Relaxed crystal structures

NiCoTe3 (Cmc21), relaxed in r2SCAN+rVV10:
{"group": "Cmc2_1", "cell": {"a": 3.873, "b": 19.914, "c": 5.287}, "sites": [["Ni", "4a", 0, 0.0143, 0], ["Co", "4a", 0, 0.3286, -0.0081], ["Te", "4a", 0, 0.1245, 0.7654], ["Te", "4a", 0, 0.214, 0.2129], ["Te", "4a", 0, 0.4461, 0.7868]]}

NiCoTe3 (R-3), relaxed in r2SCAN+rVV10:
{"group": "R-3", "cell": {"a": 6.675, "c": 16.093}, "sites": [["Ni", "3a", 0, 0, 0], ["Ni", "3b", 0, 0, 0.5], ["Co", "6c", 0, 0, 0.3326], ["Te", "18f", 0.3314, 0.0002, 0.254]]}

NiCoTe3 (P-31m), relaxed in r2SCAN+rVV10:
{"group": "P-31m", "cell": {"a": 6.654, "c": 5.345}, "sites": [["Ni", "1a", 0, 0, 0], ["Ni", "1b", 0, 0, 0.5], ["Co", "2c", "1/3", "2/3", 0], ["Te", "6k", 0.3428, 0, 0.2422]]}

NiCoTe3 (R-3m), relaxed in r2SCAN+rVV10:
{"group": "R-3m", "cell": {"a": 3.771, "c": 53.291}, "sites": [["Ni", "6c", 0, 0, 0.3462], ["Co", "6c", 0, 0, 0.4481], ["Te", "6c", 0, 0, 0.2987], ["Te", "6c", 0, 0, 0.0904], ["Te", "6c", 0, 0, 0.1939]]}

NiCoTe3 (R-3m), relaxed in r2SCAN+rVV10:
{"group": "R-3m", "cell": {"a": 3.844, "c": 53.001}, "sites": [["Co", "6c", 0, 0, 0.3455], ["Ni", "6c", 0, 0, 0.4499], ["Te", "6c", 0, 0, 0.2976], ["Te", "6c", 0, 0, 0.0919], ["Te", "6c", 0, 0, 0.1925]]}

NiCoTe3 (I41/amd), relaxed in r2SCAN+rVV10:
{"group": "I4_1/amd", "origin": 2, "cell": {"a": 7.428, "c": 31.694}, "sites": [["Ni", "8e", 0, 0.25, 0.2086], ["Ni", "8c", 0, 0, 0], ["Co", "16h", 0, -0.0021, 0.333], ["Te", "16h", 0, -0.0134, 0.2541], ["Te", "16h", 0, 0.0179, 0.0807], ["Te", "16h", 0, 0.018, 0.4133]]}

NiCoTe3 (C2/m), relaxed in r2SCAN+rVV10:
{"group": "C2/m", "cell": {"a": 20.011, "b": 3.847, "c": 8.621, "beta": 141.26}, "sites": [["Ni", "2a", 0, 0, 0], ["Ni", "2d", 0, 0.5, 0.5], ["Co", "4i", 0.3313, 0, 0.0025], ["Te", "4i", 0.9685, 0, 0.2419], ["Te", "4i", 0.3001, 0, 0.2378], ["Te", "4i", 0.6368, 0, 0.2346]]}

NiCoTe3 (Imma), relaxed in r2SCAN+rVV10:
{"group": "Imma", "cell": {"a": 7.471, "b": 7.451, "c": 31.491}, "sites": [["Ni", "4a", 0, 0, 0], ["Ni", "4d", 0.25, 0.25, 0.75], ["Ni", "4e", 0, 0.25, 0.2084], ["Ni", "4e", 0, 0.25, 0.8748], ["Co", "8i", 0.2484, 0.25, 0.0835], ["Co", "8h", 0, 0.0016, 0.3336], ["Te", "8h", 0, -0.0141, 0.2534], ["Te", "8h", 0, 0.0202, 0.0816], ["Te", "8h", 0, 0.0218, 0.414], ["Te", "8i", 0.2309, 0.25, 0.0034], ["Te", "8i", 0.2683, 0.25, 0.1633], ["Te", "8i", 0.2703, 0.25, 0.8318]]}

NiCoTe3 (C2/m), relaxed in r2SCAN+rVV10:
{"group": "C2/m", "cell": {"a": 32.414, "b": 7.436, "c": 7.479, "beta": 103.58}, "sites": [["Ni", "2a", 0, 0, 0], ["Ni", "2c", 0, 0, 0.5], ["Ni", "4i", 0.3333, 0, 0.3303], ["Ni", "4i", 0.2087, 0, 0.9582], ["Ni", "4i", 0.8751, 0, 0.6227], ["Co", "4i", 0.3333, 0, 0.8333], ["Co", "4f", 0.25, 0.25, 0.5], ["Co", "8j", 0.084, 0.2489, 0.8354], ["Te", "4i", 0.2521, 0, 0.2716], ["Te", "4i", 0.2527, 0, 0.7343], ["Te", "4i", 0.0816, 0, 0.063], ["Te", "4i", 0.0814, 0, 0.6029], ["Te", "4i", 0.4143, 0, 0.3903], ["Te", "4i", 0.4139, 0, 0.9327], ["Te", "8j", 0.0037, 0.2314, 0.7536], ["Te", "8j", 0.1636, 0.2663, 0.9187], ["Te", "8j", 0.8303, 0.2666, 0.5825]]}

NiCoTe3 (C2/m), no spin, relaxed in r2SCAN+rVV10:
{"group": "C2/m", "cell": {"a": 12.887, "b": 7.425, "c": 18.328, "beta": 90.13}, "sites": [["Ni", "2a", 0, 0, 0], ["Ni", "4i", 0.6666, 0, 0.3331], ["Ni", "2d", 0, 0.5, 0.5], ["Ni", "4i", -0.0002, 0, 0.3757], ["Ni", "4i", 0.334, 0, 0.2927], ["Co", "4f", 0.25, 0.25, 0.5], ["Co", "4i", 0.8349, 0, 0.1678], ["Co", "8j", 0.0833, 0.2481, 0.1679], ["Te", "4i", 0.0005, 0, 0.2417], ["Te", "4i", 0.6691, 0, 0.5745], ["Te", "4i", 0.333, 0, 0.9072], ["Te", "4i", 0.8222, 0, 0.4207], ["Te", "8j", 0.0903, 0.2649, 0.42], ["Te", "4i", 0.4895, 0, 0.7551], ["Te", "8j", 0.7547, 0.2663, 0.7544], ["Te", "4i", 0.1536, 0, 0.088], ["Te", "8j", 0.4236, 0.2697, 0.0881]]}

NiCoTe3 (P2/m), relaxed in r2SCAN+rVV10:
{"group": "P2/m", "cell": {"a": 7.482, "b": 7.413, "c": 31.561, "beta": 90.14}, "sites": [["Ni", "1a", 0, 0, 0], ["Co", "1d", 0.5, 0, 0], ["Co", "4o", 0.2541, 0.249, 0.0831], ["Ni", "2n", 0.0056, 0.5, 0.1672], ["Ni", "2n", 0.5043, 0.5, 0.167], ["Co", "4o", 0.2457, 0.2519, 0.75], ["Co", "2m", 0.0036, 0, 0.3335], ["Ni", "2m", 0.5032, 0, 0.3335], ["Co", "4o", 0.2519, 0.25, 0.4166], ["Ni", "1f", 0, 0.5, 0.5], ["Co", "1h", 0.5, 0.5, 0.5], ["Ni", "2m", 0.2544, 0, 0.2085], ["Ni", "2m", 0.2479, 0, 0.542], ["Ni", "2n", 0.2553, 0.5, 0.2914], ["Ni", "2n", 0.2485, 0.5, 0.6245], ["Te", "2m", -0.014, 0, 0.2529], ["Te", "2m", 0.5243, 0, 0.2522], ["Te", "2m", 0.0253, 0, 0.0805], ["Te", "2m", 0.4859, 0, 0.0805], ["Te", "2m", 0.0199, 0, 0.4138], ["Te", "2m", 0.4824, 0, 0.4146], ["Te", "2n", -0.0145, 0.5, 0.2479], ["Te", "2n", 0.5234, 0.5, 0.2478], ["Te", "2n", 0.0213, 0.5, 0.4188], ["Te", "2n", 0.4838, 0.5, 0.4196], ["Te", "2n", 0.024, 0.5, 0.0855], ["Te", "2n", 0.4839, 0.5, 0.0851], ["Te", "4o", 0.2532, 0.2313, 0.0036], ["Te", "4o", 0.2532, 0.2665, 0.4968], ["Te", "4o", 0.2548, 0.2647, 0.1627], ["Te", "4o", 0.2502, 0.2334, 0.3364], ["Te", "4o", 0.245, 0.2688, 0.8297], ["Te", "4o", 0.2433, 0.2338, 0.6698]]}

NiCoTe3 (P312), relaxed in r2SCAN+rVV10:
{"group": "P312", "cell": {"a": 6.66, "c": 10.712}, "sites": [["Ni", "1a", 0, 0, 0], ["Ni", "1d", "1/3", "2/3", 0.5], ["Ni", "2g", 0, 0, 0.2498], ["Co", "2h", "1/3", "2/3", 0.2466], ["Co", "2i", "2/3", "1/3", 0.2488], ["Te", "6l", 0.337, 0.0028, 0.3679], ["Te", "6l", 0.342, 0.0014, 0.8718]]}
